Relaxed surfaces of Dy3Sc2S7 (C2/m)

Miller indices refer to the conventional cell with roughly a = 12.4 Å, b = 3.7 Å, c = 11.4 Å, beta = 105.2°. A slab's termination, or an adsorbate's site, needn't be the most stable one. Unless it was free, the lattice is the bulk crystal's, which may come from another functional.

A (31-1) slab (12 Dy, 28 S and 8 Sc atoms), relaxed in r2SCAN:
48
Lattice="8.3535 0 0 3.6571 10.9917 0 0 0 25.4106" pbc="T T F"
S 5.098 2.656 7.421
Dy 2.49 2.597 8.16
S 8.566 0.835 8.288
S 8.41 4.172 8.303
Dy 5.931 0.363 8.544
Sc 5.843 4.768 8.57
S 3.326 5.4 8.553
S 6.967 10.848 8.647
Sc 9.313 6.43 9.034
S 6.748 7.178 8.951
S 10.43 8.818 9.151
Dy 4.783 9.343 9.347
Dy 8.184 2.508 10.568
S 2.52 2.8 10.723
S 5.932 4.283 11.012
S 6.003 0.943 11.116
Sc 3.407 5.126 11.139
Dy 3.391 0.373 11.326
S 9.385 6.022 11.423
Sc 6.879 6.701 11.539
S 4.411 10.814 11.519
S 4.37 7.472 11.667
Dy 10.526 9.222 11.97
S 7.826 8.979 12.156
S 8.387 3.005 13.255
Dy 5.687 2.762 13.441
S 3.489 4.512 13.743
S 3.449 1.171 13.891
Sc 9.334 5.283 13.872
S 6.828 5.963 13.988
Dy 0.811 0.62 14.084
S 6.552 0.05 14.294
Sc 4.453 6.858 14.272
S 10.281 7.701 14.399
S 5.34 9.185 14.687
Dy 8.029 9.476 14.843
Dy 3.077 2.641 16.064
S 5.783 3.166 16.259
Sc 6.9 5.555 16.377
S 9.465 4.806 16.46
S 0.892 1.136 16.763
Sc 10.37 7.216 16.841
Dy 6.625 0.63 16.867
S 4.533 6.584 16.857
S 3.99 0.157 17.122
S 7.803 7.812 17.108
Dy 5.37 9.387 17.251
S 11.115 9.328 17.989

A (001) slab (3 Dy, 7 S and 2 Sc atoms), relaxed in r2SCAN with the first 4 atoms held:
12
Lattice="3.732 0 0 -1.866 6.2003 0 0 0 24.7858" pbc="T T F"
S 0 4.339 10.699
S 0 1.07 12.216
Dy 1.866 3.031 12.466
S 0 4.35 14.077
S 1.866 4.67 7.711
Sc 0 3.187 8.506
S 1.866 1.475 9.077
Sc 1.866 6.052 9.829
Dy 0 0.007 14.745
S 1.866 1.752 15.48
Dy 0 3.38 16.52
S 1.866 5.07 17.231

A (203) slab (12 Dy, 28 S and 8 Sc atoms), relaxed in r2SCAN with the first 15 atoms held:
48
Lattice="3.732 0 0 -1.866 24.1864 0 0 0 27.1687" pbc="T T F"
Dy 1.866 22.359 11.592
Dy 0 18.66 12.179
Dy 1.866 14.96 12.766
S 0 2.064 13.291
S 0 5.666 13.42
S 1.866 20.042 13.543
Sc 1.866 7.563 13.559
S 0 9.33 13.584
Sc 1.866 11.097 13.609
S 0 22.804 13.626
S 0 12.994 13.749
S 0 16.595 13.878
Dy 1.866 3.699 14.403
Dy 0 0 14.99
Dy 0 20.487 15.577
S 1.866 15.193 7.598
S 1.866 22.382 7.742
S 1.866 18.81 7.817
Sc 0 20.506 8.043
S 0 1.692 8.112
Sc 1.866 0.031 8.206
S 0 11.201 8.351
Dy 0 16.638 8.784
Dy 1.866 12.996 9.072
Dy 0 9.671 10.501
S 0 20.735 10.482
Sc 0 2.12 10.636
S 1.866 3.926 10.648
S 1.866 0.149 10.679
S 1.866 7.546 10.735
S 0 14.425 10.661
Sc 0 5.653 10.934
S 1.866 17.231 10.888
S 1.866 11.369 11.236
S 1.866 7.385 15.95
Sc 0 13.068 16.232
Sc 0 16.67 16.336
S 1.866 1.438 16.381
S 1.866 11.209 16.438
S 0 4.522 16.458
Dy 0 9.14 16.581
S 1.866 14.821 16.626
S 1.866 18.396 16.595
S 1.866 22.062 16.636
Dy 0 2.518 18.068
Dy 1.866 5.944 18.166
S 0 7.683 18.858
S 1.866 3.612 19.545

A (101) slab (9 Dy, 21 S and 6 Sc atoms), relaxed in r2SCAN with the first 12 atoms held:
36
Lattice="3.732 0 0 0 18.8701 0 0 0 25.6539" pbc="T T F"
S 1.866 17.706 11.272
S 0 2.294 11.455
S 0 5.836 12.119
Sc 1.866 7.691 12.539
Dy 0 0 12.827
Dy 1.866 3.745 12.798
S 0 9.435 12.827
Dy 1.866 15.125 12.856
Sc 1.866 11.179 13.115
S 0 13.034 13.535
S 0 16.576 14.199
S 1.866 1.164 14.382
S 1.866 16.158 7.78
S 0 12.084 7.944
S 1.866 0.906 8.502
Dy 1.866 13.761 8.923
Sc 0 2.564 9.006
S 1.866 4.473 9.017
Dy 0 17.45 9.133
Sc 0 6.161 9.65
S 1.866 8.068 9.733
Dy 0 10.223 9.821
S 0 14.936 10.699
S 1.866 11.796 10.806
S 1.866 7.074 14.847
S 0 3.934 14.955
Dy 0 8.647 15.832
S 1.866 10.802 15.921
Sc 0 12.709 16.004
Dy 0 1.42 16.521
S 1.866 14.397 16.637
Sc 0 16.306 16.648
Dy 1.866 5.109 16.731
S 1.866 17.964 17.152
S 0 6.786 17.71
S 1.866 2.712 17.874

A (31-3) slab (15 Dy, 35 S and 10 Sc atoms), relaxed in r2SCAN:
60
Lattice="8.3535 0 0 -1.3447 12.6585 0 0 0 26.4153" pbc="T T F"
S 2.259 0.806 7.545
S 1.893 9.469 7.541
S 6.879 7.901 8.132
Dy 4.43 9.077 8.109
S 3.572 6.514 8.438
S 4.488 12.009 8.448
Dy 8.303 0.125 8.491
Sc 1.041 7.264 8.502
S 5.068 3.233 8.737
S 0.174 4.833 8.735
Sc 5.989 5.544 8.819
Dy 1.962 11.623 9.15
Dy 2.414 3.02 9.188
S -0.517 10.935 10.063
S 0.092 1.879 10.356
S 4.389 9.282 10.634
Dy 5.79 1.5 10.673
Sc 6.938 8.56 10.726
S 0.966 7.628 10.906
Sc 3.43 6.914 11.049
S 3.216 0.995 11.072
S 5.997 6.153 11.228
S 2.594 4.545 11.404
Dy -0.112 4.437 11.635
Dy -0.31 12.467 12.364
S 5.304 12.303 12.488
S 5.975 3.21 12.769
S 1.842 10.672 12.876
Sc 4.39 9.949 13.085
Dy 3.352 2.769 13.208
S 6.856 9.099 13.208
Sc 0.969 8.248 13.33
S 3.516 7.526 13.539
S 0.729 2.329 13.647
S 0.054 5.894 13.927
Dy 5.669 5.731 14.051
Dy 6.815 1.102 14.78
S 4.11 0.993 15.011
S -0.639 12.045 15.188
S 3.487 4.544 15.343
Sc 1.928 11.283 15.366
S 4.392 10.57 15.509
Dy 0.913 4.039 15.743
Sc 6.774 9.638 15.689
S 0.97 8.915 15.782
S 6.611 3.659 16.059
S 5.876 7.262 16.353
Dy 4.289 2.519 17.227
Dy 3.397 6.575 17.265
Sc -0.631 12.653 17.597
S 6.529 0.706 17.68
S 1.635 2.305 17.678
Dy 6.754 5.414 17.924
Sc 4.318 10.933 17.913
S 0.871 6.189 17.967
S 1.787 11.684 17.977
Dy 0.929 9.121 18.306
S 6.833 10.296 18.284
S 4.444 4.732 18.87
S 3.466 8.728 18.874

A (10-1) slab (9 Dy, 21 S and 6 Sc atoms), relaxed in r2SCAN:
36
Lattice="3.732 0 0 0 14.4693 0 0 0 29.3126" pbc="T T F"
S 0 9.392 7.585
Sc 0 11.579 8.719
S 0 5.98 8.819
S 0 14.029 8.788
Dy 1.866 8.202 9.116
Dy 1.866 4.334 9.832
S 1.866 10.983 10.213
S 0 2.496 10.576
Dy 1.866 0.247 10.682
S 0 8.314 11.283
Sc 0 10.827 11.98
S 1.866 5.245 12.238
S 0 13.335 12.217
Sc 1.866 7.714 12.994
S 1.866 1.619 13.466
Dy 0 3.674 13.491
S 1.866 10.25 13.729
Dy 0 0 14.656
S 0 7.235 14.656
S 1.866 4.219 15.583
Dy 0 10.795 15.822
S 1.866 12.85 15.846
Sc 1.866 6.756 16.319
S 0 1.134 17.095
S 1.866 9.225 17.075
Sc 0 3.642 17.332
S 0 6.156 18.029
Dy 1.866 14.222 18.63
S 0 11.973 18.737
S 1.866 3.487 19.1
Dy 1.866 10.135 19.48
Dy 1.866 6.267 20.197
S 0 0.44 20.524
S 0 8.49 20.493
Sc 0 2.89 20.594
S 0 5.077 21.728

A (20-3) slab (18 Dy, 42 S and 12 Sc atoms), relaxed in r2SCAN with the first 26 atoms held:
72
Lattice="7.464 0 0 1.866 19.1024 0 0 0 26.0156" pbc="T T F"
S 1.866 15.96 11.229
S 5.598 15.96 11.229
S 3.732 12.749 11.63
S 7.464 12.749 11.63
S 1.866 9.477 12.07
S 5.598 9.477 12.07
S 1.866 5.724 12.428
S 5.598 5.724 12.428
Sc 3.732 15.108 12.777
Sc 7.464 15.108 12.777
Dy 3.732 0.012 13.025
Dy 7.464 0.012 13.025
Dy 3.732 3.87 13.008
Dy 7.464 3.87 13.008
Dy 3.732 7.728 12.991
Dy 7.464 7.728 12.991
Sc 1.866 11.735 13.239
Sc 5.598 11.735 13.239
S 1.866 2.016 13.588
S 5.598 2.016 13.588
S 3.732 17.365 13.946
S 7.464 17.365 13.946
S 1.866 14.093 14.386
S 5.598 14.093 14.386
S 3.732 10.882 14.787
S 7.464 10.882 14.787
S 5.598 2.363 8.073
S 1.858 17.922 8.163
S 5.606 17.922 8.163
S 7.464 14.522 8.352
S 3.732 14.563 8.4
S 3.724 10.929 8.796
S 7.473 10.923 8.797
Sc 3.936 0.95 9.37
Sc 7.26 0.95 9.37
S 3.788 7.09 9.366
S 7.408 7.09 9.371
Sc 7.464 16.742 9.427
Dy 1.865 9.116 9.457
Dy 5.599 9.142 9.457
Dy 1.872 13.049 9.522
Dy 5.591 13.052 9.522
Sc 3.732 16.834 9.466
Dy 5.598 4.793 9.601
Dy 1.866 5.313 9.884
S 3.548 3.324 10.402
S 7.648 3.324 10.402
S 1.866 0.098 10.872
S 7.464 19.089 10.975
S 5.598 7.753 15.04
S 1.866 7.642 15.144
S 3.548 4.416 15.614
S 7.647 4.416 15.614
Dy 1.866 2.427 16.132
Dy 5.598 2.947 16.415
Sc 1.866 10.008 16.549
Dy 3.726 13.793 16.494
Dy 7.471 13.79 16.494
S 3.788 0.65 16.645
S 7.408 0.65 16.649
Sc 3.936 6.79 16.646
Sc 7.26 6.79 16.646
Sc 5.598 10.1 16.588
Dy 3.733 17.726 16.558
Dy 7.463 17.7 16.558
S 1.874 15.913 17.219
S 5.589 15.919 17.219
S 1.866 12.279 17.616
S 5.598 12.32 17.664
S 5.598 5.377 17.943
S 3.74 8.92 17.853
S 7.456 8.92 17.853

A (311) slab (15 Dy, 35 S and 10 Sc atoms), relaxed in r2SCAN:
60
Lattice="8.3535 0 0 0.3055 11.949 0 0 0 27.6858" pbc="T T F"
S 7.282 5.866 7.731
S 3.762 10.68 8.205
S 8.281 0.661 8.574
Sc 5.078 6.524 8.642
Dy 6.187 11.48 8.684
Dy 2.518 1.166 8.774
S 5.111 2.011 8.754
S 1.807 3.703 8.908
S 2.712 7.215 8.912
Dy 7.521 3.534 9.241
Sc 0.193 7.375 9.416
S 6.107 8.339 9.906
S 5.104 4.807 10.377
Sc 2.531 5.301 10.688
Dy 3.711 9.607 10.755
S 1.009 9.366 10.915
S 8.414 5.772 11.243
S 5.997 11.417 11.234
S 2.618 0.579 11.324
Dy 0.324 11.918 11.297
Dy 4.83 2.283 11.602
S 7.544 2.484 11.7
Sc 6.057 6.601 11.998
S 3.484 7.162 12.391
S 2.623 3.642 12.795
Sc 8.454 4.243 13.286
S 7.003 8.338 13.52
Dy 1.348 8.646 13.572
S 3.542 10.259 13.704
S 6.005 4.873 13.843
Dy 6.158 10.847 13.843
S 0.42 11.436 13.982
Dy 2.31 1.099 14.114
S 5.007 1.408 14.166
Sc 3.557 5.503 14.4
S 1.034 6.104 14.891
S 0.174 2.583 15.295
Sc 5.954 3.144 15.688
S 4.467 7.261 15.985
Dy 7.18 7.462 16.084
S 3.597 3.974 16.443
S 1.039 9.166 16.362
Dy 3.639 9.777 16.389
S 6.319 10.278 16.451
S 2.648 0.38 16.771
Dy 8.299 0.139 16.93
Sc 1.126 4.445 16.998
S 6.907 4.939 17.309
S 5.903 1.407 17.78
Sc 3.464 2.37 18.27
Dy 4.489 6.212 18.445
S 0.946 2.53 18.773
S 1.85 6.043 18.778
S 6.9 7.735 18.932
Dy 1.14 8.58 18.911
Sc 6.933 3.222 19.044
Dy 6.129 10.215 19.002
S 3.73 9.084 19.111
S 8.554 11.014 19.481
S 4.729 3.88 19.955

A (51-1) slab (15 Dy, 35 S and 10 Sc atoms), relaxed in r2SCAN:
60
Lattice="11.2023 0 0 -4.7454 10.9706 0 0 0 26.4192" pbc="T T F"
S 0.949 3.95 7.798
S 6.013 2.806 8.078
S 3.691 0.131 8.312
Dy 3.363 2.806 8.254
Dy 6.259 0.292 9.032
Sc 1.623 6.073 8.979
S 3.936 5.416 9.121
S 8.825 0.752 9.558
S 2.156 8.623 9.587
Sc 6.307 4.688 9.652
Dy -0.176 2.466 9.907
S 8.772 4.1 9.897
S 6.896 7.056 10.448
S -4.281 10.658 10.528
Dy 4.721 9.116 10.567
S 2.496 2.524 10.682
Dy -1.692 10.927 10.906
Sc -1.897 6.293 11.008
S 0.677 5.519 11.156
Sc 3.146 4.759 11.548
S 5.671 0.578 11.597
S -0.992 8.536 11.819
Dy 7.964 2.19 11.876
S 5.664 3.922 11.949
S -0.632 2.493 12.543
S 3.868 7.088 12.451
Dy 1.629 8.86 12.457
S 3.864 10.459 12.771
Sc 6.337 6.278 12.924
Dy 0 0 13.21
S -2.373 5.485 13.21
Sc 0.12 4.693 13.495
S 2.593 0.511 13.648
S 7.089 8.478 13.876
Dy 4.828 2.111 13.962
S 2.589 3.883 13.968
S 0.793 7.048 14.471
Dy -1.507 8.781 14.543
S 7.449 2.435 14.6
S 0.786 10.393 14.822
Sc 3.311 6.211 14.871
S 5.78 5.452 15.263
Sc 8.354 4.677 15.411
Dy 8.149 0.044 15.513
S 3.961 8.447 15.738
S 10.738 0.313 15.891
Dy 1.736 1.854 15.852
S -0.439 3.915 15.971
S -2.315 6.87 16.523
Dy 6.633 8.504 16.512
S 4.301 2.348 16.832
Sc 0.15 6.283 16.767
S -2.368 10.218 16.861
S 2.521 5.555 17.299
Sc 4.834 4.897 17.44
Dy 0.198 10.679 17.387
S 2.766 10.84 18.107
Dy 3.094 8.165 18.165
S 0.444 8.165 18.341
S 5.508 7.02 18.622

A (20-3) slab (9 Dy, 21 S and 6 Sc atoms), relaxed in r2SCAN with the first 12 atoms held:
36
Lattice="3.732 0 0 1.866 19.1024 0 0 0 25.6144" pbc="T T F"
S 1.866 15.96 11.229
S 3.732 12.749 11.63
S 1.866 9.477 12.07
S 1.866 5.724 12.428
Sc 3.732 15.108 12.777
Dy 3.732 0.012 13.025
Dy 3.732 3.87 13.008
Dy 3.732 7.728 12.991
Sc 1.866 11.735 13.239
S 1.866 2.016 13.588
S 3.732 17.365 13.946
S 1.866 14.093 14.386
S 1.866 2.513 7.988
S 1.866 17.913 8.132
S 3.732 14.517 8.417
S 3.732 10.791 8.836
Sc 3.732 1.152 9.048
S 3.732 6.919 9.371
Sc 3.732 16.866 9.428
Dy 1.866 8.996 9.467
Dy 1.866 13.03 9.524
Dy 1.866 4.76 9.618
S 3.732 3.177 10.611
S 1.866 0.046 10.888
S 3.732 11.043 14.923
S 1.866 7.755 15.007
S 3.732 4.336 16.058
Dy 1.866 2.39 16.182
Sc 3.732 6.905 16.378
Dy 3.732 13.655 16.501
S 3.732 0.462 16.599
Sc 1.866 10.07 16.618
Dy 3.732 17.57 16.563
S 1.866 15.78 17.244
S 1.866 12.24 17.762
S 3.732 8.823 17.864

A (313) slab (18 Dy, 42 S and 12 Sc atoms), relaxed in r2SCAN:
72
Lattice="8.3535 0 0 -3.0462 15.0375 0 0 0 27.9414" pbc="T T F"
S 0.474 14.827 7.716
Dy 5.947 0.467 8.292
S 2.36 11.789 8.324
S 0.001 1.575 8.605
S 4.415 8.852 8.588
Dy 2.596 1.946 8.968
Sc 4.554 11.221 9.105
S 5.175 2.758 9.198
S -1.011 6.678 9.552
S -2.09 12.841 9.683
Sc 2.267 9.59 9.795
S 1.866 4.304 9.937
Dy 0.564 13.058 9.902
Dy -0.786 4.065 10.195
Sc 5.046 7.192 10.348
S -0.044 10.168 10.436
S 2.797 14.554 10.674
Dy 0.125 0.051 10.931
S 2.717 0.591 11.229
S 2.607 7.565 11.241
S 3.699 10.914 11.531
S 5.082 4.888 11.613
Sc 0.035 7.817 11.588
Dy 4.885 2.093 11.984
Dy -1.938 11.206 12.055
S 7.578 2.239 12.159
Sc 2.516 5.181 12.16
S 5.94 8.299 12.404
S 0.248 12.716 12.727
S 0.055 5.53 12.823
Dy 2.866 13.15 12.978
S 5.505 13.713 13.227
S 2.687 2.982 13.562
Sc 6.02 5.981 13.738
S 0.959 8.942 13.832
Dy 3.672 9.16 13.803
Dy 2.486 0.19 14.138
S 5.199 0.408 14.109
Sc 0.138 3.368 14.203
S 3.471 6.368 14.379
S 5.961 10.674 14.715
Dy 0.246 11.237 14.964
S 6.103 3.82 15.118
S 2.863 11.671 15.215
S 0.218 1.05 15.537
Sc 3.642 4.169 15.781
S -1.42 7.111 15.782
Dy 5.05 13.181 15.886
Dy 1.273 7.257 15.958
S 1.076 4.462 16.328
Sc 6.123 1.533 16.353
S -0.587 13.473 16.411
S 3.551 1.785 16.701
S 3.441 8.759 16.712
Dy 6.033 9.299 17.01
S 0.315 9.834 17.267
S 3.156 14.22 17.505
Sc 1.112 2.158 17.594
Dy 6.944 5.285 17.746
S 4.292 5.046 18.004
Dy 2.548 11.329 18.04
Sc 0.845 14.798 18.146
S 5.202 11.547 18.258
S 7.169 2.672 18.39
S 0.983 6.592 18.744
Sc -1.442 13.166 18.836
Dy 3.562 7.403 18.973
S 6.158 7.775 19.336
S 1.743 0.498 19.354
Dy 0.211 8.883 19.65
S 0.752 12.599 19.617
S 2.638 9.56 20.225
